Relaxed surfaces of AcOCl (P4/nmm)

Miller indices refer to the conventional cell with roughly a = 4.2 Å, c = 7.1 Å. A slab's termination, or an adsorbate's site, needn't be the most stable one. Unless it was free, the lattice is the bulk crystal's, which may come from another functional.

A (001) slab (4 Ac, 4 Cl and 4 O atoms), relaxed in r2SCAN:
12
Lattice="4.2584 0 0 0 4.2584 0 0 0 28.1928" pbc="T T F"
Cl 3.194 3.194 7.864
Ac 1.065 1.065 9.264
O 3.194 1.065 10.53
O 1.065 3.194 10.53
Ac 3.194 3.194 11.793
Cl 1.065 1.065 13.154
Cl 3.194 3.194 15.039
Ac 1.065 1.065 16.4
O 3.194 1.065 17.663
O 1.065 3.194 17.663
Ac 3.194 3.194 18.929
Cl 1.065 1.065 20.329
